Relaxed crystal structures

Fe4Co (C2/m), relaxed in r2SCAN:
{"group": "C2/m", "cell": {"a": 12.103, "b": 4.026, "c": 4.916, "beta": 106.02}, "sites": [["Co", "4i", 0.1998, 0, 0.7973], ["Fe", "2a", 0, 0, 0], ["Fe", "4i", 0.4021, 0, 0.6041], ["Fe", "2c", 0, 0, 0.5], ["Fe", "4i", 0.2015, 0, 0.2994], ["Fe", "4i", 0.3973, 0, 0.0988]]}

Fe4Co (I4/mmm), relaxed in OFR2:
{"group": "I4/mmm", "cell": {"a": 2.808, "c": 14.13}, "sites": [["Fe", "4e", 0, 0, 0.2007], ["Fe", "4e", 0, 0, 0.401], ["Co", "2a", 0, 0, 0]]}

PuGa4 (Imma), relaxed in r2SCAN:
{"group": "Imma", "cell": {"a": 4.369, "b": 6.338, "c": 13.625}, "sites": [["Pu", "4e", 0, 0.25, 0.3848], ["Ga", "4a", 0, 0, 0], ["Ga", "4e", 0, 0.25, 0.6071], ["Ga", "8h", 0, 0.0382, 0.8017]]}

Fe5Co2 (C2/m), relaxed in r2SCAN:
{"group": "C2/m", "cell": {"a": 17.58, "b": 4.012, "c": 4.915, "beta": 112.03}, "sites": [["Co", "4i", 0.1436, 0, 0.8563], ["Co", "4i", 0.2854, 0, 0.7137], ["Fe", "2a", 0, 0, 0], ["Fe", "4i", 0.4293, 0, 0.5752], ["Fe", "2c", 0, 0, 0.5], ["Fe", "4i", 0.1444, 0, 0.3579], ["Fe", "4i", 0.2852, 0, 0.2138], ["Fe", "4i", 0.4266, 0, 0.0703]]}
